Relaxed point defects in Bi2GeTeO8 (I-4)

Each is one defect in a periodic cell, named by the atoms that it adds and removes. Nearby atoms may have rearranged, and its site needn't be the most stable one. Unless it was free, the lattice is the bulk crystal's, which may come from another functional.

One interstitial Cl atom (Bi10ClGe5O40Te5, charge +1), loosely relaxed in r2SCAN:
61
Lattice="-7.8488 -2.6163 5.7465 -7.8488 -2.6163 -5.7465 2.6163 -7.8488 5.7465" pbc="T T T"
O -9.716 -3.609 -3.759
Bi -8.067 -5.274 -2.929
Te -5.193 -2.668 -2.438
O -6.83 -3.543 -2.079
O -3.687 -1.621 -1.92
O -9.46 -4.069 -1.127
O -6.741 -6.062 -1.031
O -14.083 -4.883 -0.856
O -4.587 -3.778 -0.912
O -11.132 -6.537 -0.666
Ge -5.528 -5.144 -0.173
Bi -7.481 -7.95 -0.077
Bi -7.831 -2.623 -0.053
Ge -10.334 -5.123 0.072
Bi -2.501 -2.158 0.053
Cl -2.56 -5.216 0.293
O -4.315 -6.156 0.584
O -5.532 -8.908 0.696
O -11.347 -3.953 0.911
O -9.068 -6.075 0.954
O -6.509 -4.261 1.065
O -6.853 -6.763 1.904
O -8.853 -3.702 1.921
O -3.335 -9.437 1.994
O -12.203 -6.494 2.146
O -8.752 -9.197 2.168
Te -7.913 -5.275 2.402
O -2.307 -6.754 2.516
O -2.91 -3.691 2.502
Bi -4.994 -7.779 2.788
Bi -5.201 -2.788 2.822
Bi -10.485 -7.844 2.987
Te -7.894 -10.417 3.308
O -11.852 -9.63 3.643
O -9.094 -6.067 3.627
Te -2.615 -5.22 3.585
O -6.294 -9.477 3.715
O -4.416 -5.697 3.724
O -0.819 -4.736 3.741
O -6.861 -4.419 3.687
O -9.391 -11.48 3.819
O -3.611 -9.008 4.628
O -6.336 -6.997 4.705
O -8.509 -9.357 4.857
O 0.998 -8.201 4.885
O -1.953 -6.525 5.091
Ge -7.509 -7.997 5.513
Ge -7.852 -2.618 5.643
Bi -5.61 -5.122 5.678
Bi -10.587 -10.909 5.79
Ge -2.74 -7.947 5.822
O -8.762 -6.981 6.257
O -7.559 -4.184 6.435
O -1.726 -9.121 6.658
O -4.006 -7.002 6.714
O -6.553 -8.831 6.795
O -6.24 -6.325 7.645
O -4.221 -9.377 7.677
Te -5.172 -7.805 8.15
Bi -7.886 -10.308 8.558
O -6.236 -8.662 9.422

One interstitial Cl atom (Bi10ClGe5O40Te5, atomic moments summing to 0.9 μB), loosely relaxed in r2SCAN:
61
Lattice="-7.8488 -2.6163 5.7465 -7.8488 -2.6163 -5.7465 2.6163 -7.8488 5.7465" pbc="T T T"
Te -5.122 -2.643 -3.223
Bi -7.672 -5.236 -3.023
O -6.365 -3.419 -2.081
O -3.897 -1.924 -2.028
O -6.105 -6.522 -1.127
O -9.585 -4.039 -1.001
O -3.665 -4.606 -0.934
Ge -5.015 -5.431 -0.137
Bi -2.382 -2.678 -0.138
Ge -5.305 -10.407 -0.001
Ge -10.471 -5.254 0.001
Bi -7.75 -7.993 0.142
Cl -5.166 -2.542 0.516
O -6.155 -4.378 0.736
O -4.35 -6.652 0.947
O -6.075 -9.165 0.985
O -14.644 -6.196 0.954
O -9.34 -6.199 0.986
O -11.653 -4.374 1.022
O -12.184 -6.82 1.934
O -8.862 -3.604 1.943
O -8.598 -9.436 2.021
O -3.369 -8.946 1.986
O -7.111 -6.942 2.044
O -1.805 -6.234 1.957
O -1.744 -1.402 1.995
O -3.401 -3.912 2.122
Te -7.923 -5.228 2.488
Bi -10.333 -7.916 2.909
Bi -5.229 -7.886 2.88
Te -7.799 -10.685 3.154
Bi -5.299 -2.816 3.151
Te -2.583 -5.132 3.259
O -9.12 -5.975 3.744
O -9.361 -11.422 3.8
O -6.404 -9.662 3.802
O -11.497 -9.646 3.792
O 1.087 -6.17 3.807
O -4.141 -6.021 3.787
O -6.698 -4.484 3.789
O -1.092 -4.178 3.844
O -1.694 -6.63 4.542
O -12.106 -11.951 4.69
O -8.975 -8.74 4.719
O -4.055 -8.544 4.841
O -3.598 -3.778 4.754
O -6.452 -7.166 4.862
O -9.215 -3.406 4.872
Ge -2.789 -7.61 5.592
Ge -7.816 -7.839 5.747
Bi -5.374 -10.211 5.825
Bi -5.288 -5.47 5.78
Bi -10.444 -10.277 5.865
O -1.707 -8.825 6.382
O -8.472 -6.388 6.587
O -7.162 -9.217 6.687
O -3.428 -6.382 6.663
O -4.459 -9.106 7.814
O -5.981 -6.722 7.768
Bi -7.961 -10.416 8.621
Te -5.208 -7.905 9.023

One interstitial Cl atom (Bi10ClGe5O40Te5, charge -1), loosely relaxed in r2SCAN:
61
Lattice="-7.8488 -2.6163 5.7465 -7.8488 -2.6163 -5.7465 2.6163 -7.8488 5.7465" pbc="T T T"
Bi -7.842 -5.279 -2.668
Te -5.258 -2.49 -2.369
O -6.864 -3.367 -1.929
O -3.654 -1.594 -1.927
O -4.367 -3.825 -1.12
O -6.432 -5.867 -0.872
O -11.932 -5.687 -0.753
O -9.018 -4.691 -0.761
Bi -8.086 -7.759 -0.104
Ge -5.214 -4.994 0.021
Ge -10.471 -5.193 0.119
Bi -2.625 -2.581 0.088
Bi -7.872 -2.937 0.166
O -6.857 -9.991 0.648
O -3.608 -5.61 0.644
Cl -5.231 -7.797 0.71
O -9.947 -6.731 0.886
O -14.885 -6.574 1.04
O -6.049 -3.814 1.041
O -1.195 -4.201 1.131
O -8.851 -8.915 1.852
O -1.627 -6.708 1.853
O -12.326 -6.213 2.058
O -8.612 -4.176 2.061
O -3.488 -3.552 2.106
O -1.746 -1.596 2.09
O -3.399 -9.078 2.248
O -7.081 -6.546 2.253
Te -7.874 -10.452 2.362
Te -2.598 -5.166 2.366
Bi -10.564 -7.798 2.828
Bi -5.252 -2.492 3.081
Bi -5.235 -7.813 3.208
Te -7.836 -5.284 3.382
O -6.632 -9.619 3.467
O -3.843 -6 3.466
O -11.758 -9.826 3.636
O -9.012 -11.123 3.709
O -1.457 -4.5 3.712
O -9.441 -6.181 3.821
O -6.232 -4.403 3.82
O -8.732 -3.953 4.637
O -9.101 -8.711 4.8
O -1.368 -6.913 4.797
O -11.905 -12.364 4.871
O -3.405 -9.145 4.905
O -7.071 -6.474 4.908
Bi -10.229 -10.479 5.642
Ge -7.973 -7.776 5.774
Ge -2.5 -7.844 5.772
Ge -7.878 -2.781 5.769
Bi -5.217 -4.837 5.91
O -8.375 -11.504 6.638
O -6.684 -8.624 6.669
O -3.79 -6.996 6.663
O -1.428 -8.804 6.873
O -4.52 -9.44 7.733
O -5.953 -6.179 7.734
Te -5.238 -7.811 8.217
Bi -7.763 -10.439 8.584
O -6.567 -8.406 9.384
